Relaxed structures from a DFT study of an As vacancy near the interface of Al2O3 on cation-terminated In0.5Ga0.5As(001)

They can include metastable forms and reference structures, such as a clean host or a free molecule. Learned potentials proposed many of the starting structures, and made any amorphous part.

A periodic cell (Al116As95Ga56H4In56O196, charge +3), relaxed in HSE06:
523
Lattice="11.849 11.7451 0 -11.849 11.7451 0 0.4268 0.5867 31.418" pbc="T T T"
In -5.291 5.643 0.001
In -11.383 11.85 0.031
Ga -2.754 3.142 0.092
O 7.885 10.597 0.141
O -3.977 10.742 0.179
In -0.487 6.656 0.285
In -0.402 18.446 0.254
In 6.143 11.843 0.443
Ga 3.063 15.005 0.392
In -5.761 11.871 0.475
Ga 2.377 3.511 0.619
Ga -8.927 9.156 0.819
Ga -2.919 9.336 0.847
Ga 8.992 9.293 0.838
Ga 2.928 9.203 0.911
H -5.444 13.472 1.254
As 4.395 4.792 1.37
As -1.51 16.428 1.591
As 4.557 16.528 1.633
As -1.602 4.728 1.671
As -4.286 7.471 1.738
As 7.683 13.539 1.67
As 1.536 7.469 1.808
As 1.78 13.412 1.819
As -4.291 19.195 1.753
As 1.577 19.199 1.822
As -1.243 10.767 1.855
As 10.588 10.76 1.892
As -10.239 13.347 1.89
As -7.402 10.584 2.009
As 4.473 10.641 2.022
In 0.12 14.914 3.08
In -6.188 15.045 3.118
In -0.034 3.212 3.194
Ga 3.031 6.08 3.204
Ga 9.03 12.074 3.226
In 6.021 14.985 3.153
Ga -2.938 17.769 3.202
Ga 3.126 17.805 3.223
Ga -2.951 6.08 3.28
In -5.854 8.892 3.268
In 6.004 8.954 3.29
In 0.09 9.072 3.337
In 0.095 20.813 3.315
Ga -8.828 12.002 3.42
Ga 3.035 12.065 3.429
Ga -2.456 11.683 3.665
As 1.681 4.59 4.645
As 7.657 10.495 4.627
As -4.302 16.227 4.568
As 1.703 16.341 4.634
As -4.276 4.622 4.745
As 4.362 7.533 4.705
As -1.529 7.552 4.714
As -4.235 10.412 4.728
As 4.497 13.523 4.734
As -1.46 13.577 4.746
As -1.537 19.255 4.655
As -1.556 1.788 4.754
As -10.174 10.495 4.811
As 1.711 10.498 4.795
As -7.415 13.464 4.763
As 4.353 19.314 4.762
In 6.011 6.039 6.109
Ga 8.972 9.021 6.136
In 6.06 11.956 6.144
In 0.118 17.835 6.12
In 0.046 0.27 6.186
Ga -2.903 3.208 6.247
Ga 3.022 3.189 6.212
In -5.855 6.104 6.201
In 0.11 6.099 6.154
Ga -2.863 8.982 6.246
Ga 3.053 9.032 6.244
In -5.781 11.961 6.197
In 0.12 12.008 6.225
Ga -2.921 14.902 6.22
Ga 3.073 14.936 6.18
Ga -8.807 9.05 6.26
As 4.415 4.642 7.634
As -1.508 10.521 7.638
As 4.451 10.517 7.634
As 10.317 10.5 7.613
As -1.515 16.401 7.6
As -4.262 19.293 7.576
As 1.668 1.709 7.652
As -1.488 4.658 7.654
As -4.264 7.564 7.682
As 1.675 7.561 7.656
As -7.414 10.53 7.659
As -4.241 13.435 7.685
As 7.603 13.433 7.66
As 1.711 13.48 7.658
As 4.403 16.396 7.661
As 1.656 19.308 7.652
In 0.081 3.177 9.141
Ga -2.858 6.114 9.13
Ga 3.057 6.109 9.119
In 0.075 9.045 9.119
In 6.014 9.02 9.101
Ga -8.799 11.995 9.123
Ga -2.854 11.965 9.15
Ga 3.07 11.982 9.114
Ga 8.975 11.964 9.121
In -5.849 14.931 9.132
In 0.069 14.928 9.11
In 6.008 14.92 9.119
Ga -2.873 17.867 9.082
Ga 3.04 17.857 9.122
In 0.055 20.794 9.105
In -5.845 9.055 9.152
As -4.234 4.656 10.57
As 1.672 4.673 10.574
As -1.499 7.571 10.595
As 4.431 7.552 10.578
As -10.196 10.524 10.552
As -4.235 10.51 10.597
As 1.668 10.527 10.554
As 7.609 10.487 10.566
As -1.495 13.449 10.592
As 10.345 13.432 10.587
As -7.44 13.466 10.584
As 4.416 13.461 10.578
As -4.232 16.416 10.557
As 1.651 16.419 10.567
As -1.515 19.309 10.573
As 4.415 19.301 10.587
Ga 3.034 3.212 12.026
Ga 3.013 9.021 11.989
Ga 8.959 9.013 12.046
In -5.8 12.031 12.045
In 6.054 12.013 12.027
Ga 8.991 14.945 12.033
Ga -2.86 14.958 12.031
Ga 3.028 14.952 12.01
Ga 3.002 20.771 11.992
In 0.102 6.126 12.098
In 6.051 6.124 12.087
Ga -2.881 9.018 12.059
In 0.099 11.978 12.084
In 11.939 11.978 12.086
In 0.088 17.875 12.09
In 6.049 17.87 12.083
As -7.453 10.498 13.367
As 4.403 10.494 13.365
As 1.651 1.798 13.493
As -1.484 4.629 13.544
As 4.422 4.645 13.498
As -1.526 10.479 13.504
As 10.315 10.471 13.499
As -4.224 13.54 13.497
As 1.656 13.543 13.492
As 7.623 13.524 13.491
As -1.488 16.381 13.546
As 4.416 16.386 13.484
As -4.199 7.564 13.585
As 1.67 7.628 13.558
As -4.199 19.309 13.587
As 1.66 19.373 13.555
Ga -8.772 12.007 14.774
Ga 3.081 12.004 14.769
In -5.86 9.129 14.894
In 5.988 9.125 14.898
Ga -2.858 12.025 14.904
Ga 8.991 12.02 14.904
Ga 3.06 17.854 14.942
Ga 3.06 6.11 14.954
In -5.872 14.934 15.014
In 5.975 14.929 14.999
In 0.085 3.213 15.102
Ga -2.821 6.051 15.078
In -0.035 8.988 15.065
In 0.086 14.959 15.095
Ga -2.825 17.797 15.082
In -0.038 20.736 15.064
As -10.255 10.701 16.22
As 1.601 10.696 16.217
As -4.402 10.759 16.309
As 7.448 10.754 16.31
As -7.332 13.217 16.341
As 4.519 13.217 16.337
As 4.504 7.561 16.387
As 4.505 19.305 16.378
As 1.761 4.697 16.495
As -1.477 13.34 16.484
As 10.371 13.335 16.488
As -4.205 16.28 16.534
As 7.639 16.278 16.523
As 1.766 16.44 16.485
As -1.455 7.436 16.679
As -1.456 19.183 16.676
Ga 2.901 9.051 17.42
Ga 2.904 20.797 17.409
Ga -3.092 9.105 17.495
Ga 8.761 9.105 17.499
Ga -8.769 14.654 17.641
Ga 3.083 14.655 17.636
In -5.426 6.443 17.795
In -5.428 18.189 17.798
In -11.425 12.254 18.013
In 0.426 12.252 17.998
Ga -2.973 14.563 18.008
Ga 8.869 14.565 18.001
O 1.531 8.003 18.165
O 1.535 19.745 18.152
In 0.499 6.194 18.307
In -5.753 12.141 18.289
In 6.097 12.135 18.283
In 0.497 17.939 18.285
O -4.469 8.159 18.39
O 7.384 8.158 18.391
O 1.627 2.132 18.594
O 1.631 13.872 18.585
O -3.994 13.24 18.929
O 7.846 13.246 18.929
O 4.351 15.089 18.948
H -2.21 3.707 19.021
O -7.507 15.088 18.953
H -2.197 15.45 19.023
O -9.011 10.02 19.082
O 2.834 10.023 19.091
O -3.084 10.156 19.114
O 8.765 10.159 19.117
O 3.383 6.03 19.522
O 3.397 17.78 19.514
Al 1.369 8.99 19.597
O -7.49 12.459 19.601
O 4.368 12.456 19.602
Al 1.375 20.73 19.585
O -6.097 10.27 19.667
O 5.749 10.262 19.668
O 0.741 16.378 19.747
O 0.742 4.639 19.771
Al 4.589 4.847 19.796
Al -4.613 9.302 19.752
O -0.325 9.349 19.846
Al 7.235 9.3 19.75
Al 4.599 16.595 19.791
O -5.771 17.585 19.787
O 6.094 17.579 19.789
O -0.317 21.1 19.838
O -0.183 11.771 19.915
O 11.664 11.779 19.931
Al 1.179 2.974 20.076
Al -1.642 10.641 20.116
Al 10.211 10.647 20.118
Al -7.789 10.8 20.135
Al 4.062 10.797 20.14
Al 1.178 14.715 20.067
O -0.035 6.974 20.472
O -0.023 18.723 20.459
Al -7.447 14.004 20.579
Al 4.402 14.01 20.567
Al -3.805 13.233 20.748
Al 8.044 13.242 20.745
O -0.353 2.513 20.826
O -0.347 14.25 20.83
O -5.546 13.962 20.898
O 6.305 13.98 20.91
O 2.301 20.079 20.943
Al 3.123 6.829 20.999
O 2.295 8.337 20.955
Al 3.128 18.571 20.995
O 2.627 2.948 21.096
O -2.242 12.243 21.102
O 9.601 12.25 21.108
O 2.631 14.696 21.078
O -4.628 8.225 21.195
O 7.22 8.219 21.191
Al 0.496 17.274 21.225
Al 0.486 5.532 21.252
Al -5.614 6.725 21.349
Al -0.818 8.353 21.338
Al -0.806 20.1 21.328
Al 6.224 6.721 21.35
O -2.233 9.556 21.413
O -7.065 15.781 21.381
O 4.779 15.792 21.382
O -2.224 21.296 21.406
O -3.244 14.851 21.494
O 8.598 14.863 21.5
Al -0.385 12.576 21.584
Al 11.455 12.593 21.605
O -8.634 10.646 21.785
O 3.216 10.641 21.797
Al -1.522 3.3 21.936
O -4.463 11.956 21.935
O 7.38 11.963 21.924
Al -1.517 15.037 21.941
Al -5.108 15.444 21.895
Al 6.752 15.466 21.91
O 2.151 5.682 22.003
O 4.581 6.939 21.985
O 2.153 17.419 21.988
O 4.587 18.679 21.981
O -0.866 4.926 22.235
O -7.51 12.958 22.177
O 4.337 12.975 22.165
O -0.846 16.666 22.213
O -4.876 17.193 22.34
Al 3.1 4.098 22.437
O -10.577 12.689 22.384
O 1.275 12.691 22.369
Al 3.114 15.844 22.42
O 6.958 17.212 22.37
O -1.931 7.408 22.472
Al -3.327 8.575 22.497
O 0.363 9.055 22.523
Al 2.179 9.269 22.469
O -1.923 19.146 22.456
Al -3.323 20.307 22.477
O 0.374 20.803 22.518
Al 2.192 21.017 22.45
Al -5.83 12.857 22.608
Al 6.02 12.881 22.586
Al -2.821 11.509 22.795
Al 9.015 11.51 22.792
Al -8.95 12.129 22.811
Al 2.903 12.138 22.788
O -0.937 11.46 23.003
O 10.897 11.459 23.012
O -0.815 2.358 23.262
O -0.804 14.128 23.286
O -5.285 14.461 23.349
O 6.553 14.48 23.363
Al -1.558 6.041 23.484
Al -1.522 17.782 23.458
O 1.631 3.77 23.608
O 2.907 8.113 23.627
O 8.576 9.974 23.65
O 1.657 15.502 23.591
O 2.939 19.876 23.609
O 4.179 4.771 23.702
O -3.26 9.989 23.669
O 4.19 16.514 23.712
Al 1.057 2.088 23.773
Al 3.823 6.573 23.782
O -4.215 7.726 23.843
Al -0.025 10.228 23.805
Al 1.05 13.828 23.763
Al 3.877 18.338 23.781
O -4.211 19.433 23.828
Al -0.009 21.984 23.795
O -2.947 12.921 23.948
O 8.878 12.92 23.956
Al -4.497 17.723 24.012
O 1.821 22.096 24.048
Al -4.584 6.034 24.065
O 1.8 10.328 24.071
O -2.839 16.923 24.23
O -2.891 5.223 24.267
O 2.826 13.022 24.345
O -5.634 12.238 24.392
O 6.201 12.248 24.355
O -9.024 13.054 24.355
O -0.064 18.124 24.423
O -0.095 6.372 24.455
Al -4.454 13.54 24.567
Al 7.378 13.548 24.581
Al 1.201 5.131 24.718
Al 1.227 16.881 24.667
O 5.336 18.605 24.725
O 5.274 6.813 24.75
Al -1.5 13.471 24.916
Al 10.343 13.464 24.896
Al 8.21 8.95 25.072
Al -3.649 8.978 25.1
Al 2.403 8.975 25.086
Al 2.433 20.742 25.062
O 0.268 1.502 25.233
O -0.813 9.573 25.236
O 0.282 13.232 25.233
Al 5.068 16.34 25.238
Al -6.779 16.475 25.244
O -5.01 16.569 25.243
O 2.653 17.757 25.204
O -0.798 21.322 25.223
O 2.644 5.961 25.255
O 6.81 16.539 25.254
O -5.465 9.593 25.426
O 6.382 9.556 25.365
O -2.338 19.335 25.545
O -2.376 7.606 25.593
Al -3.3 4.175 25.72
Al -0.454 7.781 25.708
Al -3.258 15.907 25.71
Al -0.416 19.527 25.679
O -1.601 3.391 25.806
Al 6.127 11.241 25.792
Al 3.729 13.165 25.85
O -1.548 15.147 25.843
Al -6.42 8.198 25.898
Al 5.399 8.187 25.859
Al -5.731 11.28 25.88
Al -8.128 13.264 25.868
O -3.955 14.286 26.024
O -7.212 14.838 25.995
O 4.595 14.757 26.004
O 7.855 14.281 26.063
O 1.249 8.318 26.216
O 3.731 8.767 26.212
O 1.27 20.091 26.187
O 3.753 20.552 26.196
O 1.052 4.337 26.309
O -2.054 12.282 26.29
O 9.793 12.274 26.278
O 1.111 16.094 26.265
O 4.625 11.777 26.51
O -7.223 11.9 26.572
O 8.619 9.722 26.671
O -3.24 9.751 26.702
Al -1.547 10.533 26.687
Al 10.32 10.53 26.668
Al 0.765 1.088 26.826
Al 0.753 12.786 26.822
O 4.538 5.413 26.922
Al 2.654 16.989 26.912
O 4.539 17.083 26.88
Al 2.62 5.138 27.009
O -0.691 18.303 27.044
Al -2.452 18.428 27.038
O 0.273 22.958 27.041
Al -0.406 3.71 27.089
O -0.726 6.589 27.074
Al -2.493 6.69 27.086
O -5.261 7.484 27.091
O 6.552 7.555 27.099
O 0.275 11.172 27.057
O 2.435 13.156 27.116
O -9.43 13.274 27.121
Al -0.308 15.424 27.102
O 7.003 12.034 27.168
O -4.868 12.1 27.249
O -3.14 16.842 27.239
O -3.15 5.074 27.28
Al 8.494 13.034 27.345
Al -3.349 13.072 27.371
Al 2.605 8.099 27.578
Al 2.631 19.911 27.566
Al -7 15.472 27.745
Al 4.799 15.366 27.768
O -0.238 2.121 27.887
O -0.234 13.826 27.88
O 1.943 18.276 27.947
O 1.925 6.473 27.995
Al -4.201 8.905 28.044
Al 7.637 8.89 28.001
Al 5.585 6.397 28.121
Al 5.61 18.067 28.101
O 3.103 3.86 28.234
O -1.034 9.492 28.222
O 3.027 15.717 28.243
O -0.996 21.23 28.206
Al 5.526 11.926 28.324
O 4.171 7.614 28.428
Al -6.407 12.206 28.365
Al 0.299 17.988 28.427
O -2.976 19.247 28.443
O 4.187 19.319 28.361
Al 0.26 6.251 28.458
O -2.998 7.526 28.497
O -5.773 9.712 28.466
O 6.047 9.821 28.455
O 4.868 13.747 28.451
O 8.843 14.418 28.533
O -3.144 14.469 28.504
O 6.234 16.31 28.475
O -5.606 16.438 28.515
Al 0.382 10.406 28.604
O -6.928 13.931 28.554
Al 0.39 22.206 28.591
O -0.076 4.533 28.695
O 1.932 9.474 28.715
Al 3.192 13.257 28.725
Al -8.757 13.736 28.739
Al 7.999 15.95 28.714
Al -3.877 16.01 28.662
O 0.212 16.235 28.716
O 1.987 21.323 28.666
O -2.564 12.111 28.836
O 9.269 12.069 28.82
O 3.822 11.641 29.099
O -8.111 11.953 29.144
Al 10.559 13.215 29.198
Al -1.181 13.122 29.251
Al -6.645 8.549 29.41
Al 5.209 8.62 29.427
Al -1.851 20.251 29.425
Al -1.865 8.533 29.471
O 8.438 9.528 29.5
Al 1.746 15.574 29.499
O -3.403 9.589 29.555
O -0.425 7.225 29.696
O 6.219 7.187 29.729
Al -8.787 10.51 29.737
O 0.019 11.778 29.719
O -0.427 18.908 29.678
O -0.06 23.572 29.689
O -5.699 7.072 29.754
Al 3 10.335 29.817
Al 8.122 11.19 29.799
Al -3.752 11.259 29.808
O 6.577 12.069 29.829
O 1.984 13.839 29.848
O -5.325 12.096 29.863
O 1.823 2.216 29.999
Al 0.65 3.558 30.004
O -3.539 4.735 30.435
O -3.437 16.551 30.367
O -0.937 2.702 30.564
O -7.667 9.38 30.556
O 4.176 9.301 30.651
O -1.147 14.178 30.682
O 2.114 16.438 30.942
H 4.537 14.731 30.988
O 1.407 4.724 31.097
Ga -1.951 15.705 31.126
O -1.415 8.864 31.196
O -9.678 10.804 31.229
O -1.397 20.568 31.154
O 2.175 10.82 31.279
In -4.75 18.059 31.336
In 0.987 12.589 31.411
